Relaxed crystal structures

Rb2TlScF6 (Fm-3m), relaxed in r2SCAN0:
{"group": "Fm-3m", "cell": {"a": 9.233}, "sites": [["Rb", "8c", 0.25, 0.25, 0.25], ["Tl", "4a", 0, 0, 0], ["Sc", "4b", 0.5, 0.5, 0.5], ["F", "24e", 0.2832, 0, 0]]}

Rb2NaTlF6 (Fm-3m), relaxed in r2SCAN0:
{"group": "Fm-3m", "cell": {"a": 8.745}, "sites": [["Rb", "8c", 0.25, 0.25, 0.25], ["Tl", "4a", 0, 0, 0], ["Na", "4b", 0.5, 0.5, 0.5], ["F", "24e", 0.2446, 0, 0]]}

Rb2KTlF6 (Fm-3m), relaxed in r2SCAN0:
{"group": "Fm-3m", "cell": {"a": 9.232}, "sites": [["Rb", "8c", 0.25, 0.25, 0.25], ["Tl", "4a", 0, 0, 0], ["K", "4b", 0.5, 0.5, 0.5], ["F", "24e", 0.2313, 0, 0]]}

RbTlCa2F6 (Fm-3m), relaxed in r2SCAN0:
{"group": "Fm-3m", "cell": {"a": 8.872}, "sites": [["Rb", "4b", 0.5, 0.5, 0.5], ["Tl", "4a", 0, 0, 0], ["Ca", "8c", 0.25, 0.25, 0.25], ["F", "24d", 0, 0.25, 0.25]]}

RbTlSr2F6 (Fm-3m), relaxed in r2SCAN0:
{"group": "Fm-3m", "cell": {"a": 9.408}, "sites": [["Rb", "4b", 0.5, 0.5, 0.5], ["Tl", "4a", 0, 0, 0], ["Sr", "8c", 0.25, 0.25, 0.25], ["F", "24d", 0, 0.25, 0.25]]}

RbTlMg2F6 (Fm-3m), relaxed in r2SCAN0:
{"group": "Fm-3m", "cell": {"a": 8.099}, "sites": [["Rb", "4b", 0.5, 0.5, 0.5], ["Tl", "4a", 0, 0, 0], ["Mg", "8c", 0.25, 0.25, 0.25], ["F", "24d", 0, 0.25, 0.25]]}

Rb2TlAlF6 (Fm-3m), relaxed in r2SCAN0:
{"group": "Fm-3m", "cell": {"a": 8.846}, "sites": [["Rb", "8c", 0.25, 0.25, 0.25], ["Tl", "4a", 0, 0, 0], ["Al", "4b", 0.5, 0.5, 0.5], ["F", "24e", 0.2965, 0, 0]]}

Rb2TlYF6 (Fm-3m), relaxed in r2SCAN0:
{"group": "Fm-3m", "cell": {"a": 9.539}, "sites": [["Rb", "8c", 0.25, 0.25, 0.25], ["Tl", "4a", 0, 0, 0], ["Y", "4b", 0.5, 0.5, 0.5], ["F", "24e", 0.2748, 0, 0]]}

RbTl2AlF6 (Fm-3m), relaxed in r2SCAN0:
{"group": "Fm-3m", "cell": {"a": 8.829}, "sites": [["Tl", "8c", 0.25, 0.25, 0.25], ["Rb", "4a", 0, 0, 0], ["Al", "4b", 0.5, 0.5, 0.5], ["F", "24e", 0.2963, 0, 0]]}

Rb3TlF6 (Fm-3m), relaxed in r2SCAN0:
{"group": "Fm-3m", "cell": {"a": 9.467}, "sites": [["Rb", "8c", 0.25, 0.25, 0.25], ["Tl", "4a", 0, 0, 0], ["Rb", "4b", 0.5, 0.5, 0.5], ["F", "24e", 0.2256, 0, 0]]}
